Relaxed structures from a DFT study of the aqueous cleavage of the Si-N bond of SiF3-NHSiH3 (a cluster model of silicon nitride) by H3PO4; 3 further explicit waters

They can include metastable forms and fragments. Learned potentials proposed many of the starting structures.

The reactants' complex (3 F, 13 H, 1 N, 7 O, 1 P and 2 Si atoms, singlet), relaxed in B3LYP-D4 in a continuum of water:
27
pbc="F F F"
F 1.806 2.165 1.923
Si 0.23 2.368 1.776
F 0.054 3.283 0.481
F -0.156 3.264 3.035
N -0.685 0.987 1.677
Si -1.246 -0.108 2.914
O 0.332 0.071 -3.262
P 0.114 0.858 -1.933
O 0.002 2.332 -2.493
O 1.433 0.859 -1.087
O -1.065 0.404 -1.138
O 1.779 -1.221 0.376
O 0.148 -2.474 -2.987
O -0.656 -2.211 -0.378
H -1.01 -1.309 -0.558
H -0.526 -1.402 2.85
H -2.696 -0.361 2.738
H -0.988 0.539 4.221
H -0.884 0.694 0.703
H -0.121 3.016 -1.81
H 1.581 0.038 -0.484
H 1.824 -0.982 1.315
H 0.921 -1.697 0.265
H 0.274 -0.955 -3.179
H 1.016 -2.905 -3.036
H -1.34 -2.688 0.115
H -0.139 -2.565 -2.045

The products' complex (3 F, 13 H, 1 N, 7 O, 1 P and 2 Si atoms, singlet), relaxed in B3LYP-D4 in a continuum of water:
27
pbc="F F F"
F 0.745 -2.225 0.234
Si -0.743 -1.578 0.748
F -2.253 -0.944 1.225
F -1.473 -2.309 -0.511
N 1.24 1.278 -2.358
Si -0.284 0.939 -3.301
O 0.041 1.651 2.375
P -0.408 1.463 0.891
O -0.128 -0.025 0.497
O -1.978 1.665 0.809
O 0.281 2.421 -0.001
O -0.757 -0.132 4.062
O -0.597 -2.268 2.253
O 2.467 -1.098 -1.584
H 1.008 1.779 -1.465
H -1.133 0.142 -2.4
H 0.132 0.192 -4.503
H -0.87 2.253 -3.624
H 1.915 1.859 -2.873
H 1.739 0.387 -2.087
H -2.469 0.846 1.042
H -0.137 -0.221 4.804
H -0.71 -0.987 3.576
H 1.859 -1.538 -0.955
H 0.213 -2.783 2.39
H 2.582 -1.73 -2.31
H -0.281 0.964 3.066

An intermediate (3 F, 13 H, 1 N, 7 O, 1 P and 2 Si atoms, singlet), relaxed in B3LYP-D4 in a continuum of water:
27
pbc="F F F"
F 2.04 -2.064 -0.998
Si 0.859 -0.93 -0.676
F -0.013 -1.376 -2.056
F 1.679 0.291 -1.504
N 1.823 -0.455 0.934
Si 1.046 0.643 2.156
O -1.408 2.447 -0.534
P -1.659 0.909 -0.682
O -0.405 0.167 -0.157
O -1.716 0.651 -2.25
O -2.906 0.515 0.023
O 0.99 2.997 -1.398
O -0.002 -2.222 0.329
O -2.441 -1.993 0.987
H 2.718 -0.044 0.639
H 2.013 0.716 3.275
H 0.879 1.972 1.547
H -0.209 0.025 2.611
H -0.491 2.742 -0.863
H 2.094 -1.329 1.403
H -1.235 -0.166 -2.511
H 1.354 2.089 -1.452
H 1.523 3.442 -0.72
H -1.009 -2.143 0.571
H 0.214 -3.148 0.133
H -3.007 -2.635 0.531
H -2.729 -1.102 0.66

An intermediate (3 F, 13 H, 1 N, 7 O, 1 P and 2 Si atoms, singlet), relaxed in B3LYP-D4 in a continuum of water:
27
pbc="F F F"
F -1.775 0.338 0.793
Si -0.683 1.671 0.651
F -1.963 2.672 0.496
F 0.381 3.001 0.423
N 0.039 1.262 2.144
Si -0.367 -0.031 3.224
O 0.883 0.27 -2.979
P 1.113 0.966 -1.679
O 1.6 2.441 -1.949
O 2.221 0.327 -0.787
O -0.199 1.017 -0.846
O 1.589 -1.977 0.119
O -0.867 -1.525 -3.004
O -1.117 -1.937 -0.514
H -1.439 -1.135 -0.04
H -0.187 -1.371 2.611
H -1.761 0.052 3.729
H 0.556 0.077 4.383
H 0.804 1.863 2.445
H 1.443 3.023 -1.175
H 1.997 -0.606 -0.403
H 1.681 -2.021 1.084
H 0.62 -2.05 -0.05
H -0.145 -0.766 -3.046
H -1.694 -1.181 -3.389
H -1.692 -2.669 -0.242
H -1.036 -1.715 -1.997

An intermediate (3 F, 13 H, 1 N, 7 O, 1 P and 2 Si atoms, singlet), relaxed in B3LYP-D4 in a continuum of water:
27
pbc="F F F"
F 0.748 -0.781 -2.97
Si 1.015 -0.825 -1.372
F 2.309 -1.605 -0.771
F 1.887 0.604 -1.443
N 0.111 -2.549 -1.358
Si 0.217 -3.568 0.15
O -2.216 -1.537 0.016
P -1.553 -0.237 0.255
O -1.367 0.069 1.772
O -0.088 -0.164 -0.341
O -2.333 0.932 -0.427
O 0.362 1.803 2.49
O -1.383 3.301 -0.259
O 1.273 2.793 0.118
H -0.884 -2.395 -1.571
H 0.327 -2.662 1.305
H 1.432 -4.389 -0.011
H -0.993 -4.41 0.208
H 0.787 2.178 1.678
H -0.667 0.776 2.047
H 1.56 2.063 -0.468
H 1.079 1.379 2.987
H 0.476 -3.093 -2.152
H -1.698 3.748 0.541
H -0.405 3.204 -0.137
H 1.952 3.48 0.05
H -1.949 1.883 -0.333

An intermediate (3 F, 13 H, 1 N, 7 O, 1 P and 2 Si atoms, singlet), relaxed in B3LYP-D4 in a continuum of water:
27
pbc="F F F"
F 2.028 -2.279 -0.91
Si 0.881 -1.089 -0.62
F 0.226 -1.247 -2.199
F 1.945 0.123 -1.209
N 1.686 -0.775 1.135
Si 0.914 0.395 2.28
O -1.189 2.522 -0.775
P -1.449 0.998 -0.823
O -0.283 0.23 -0.227
O -1.625 0.57 -2.326
O -2.748 0.747 -0.045
O 1.29 2.826 -1.339
O -0.25 -2.194 0.084
O -2.691 -1.545 0.899
H 2.663 -0.495 0.98
H 1.013 1.747 1.706
H -0.467 -0.04 2.543
H 1.711 0.318 3.528
H -0.213 2.75 -1.036
H 1.752 -1.692 1.593
H -1.011 -0.174 -2.563
H 1.464 3.148 -2.237
H 1.613 1.898 -1.326
H -1.772 -1.854 0.632
H -0.007 -3.126 -0.006
H -2.69 -1.52 1.87
H -2.789 -0.24 0.393
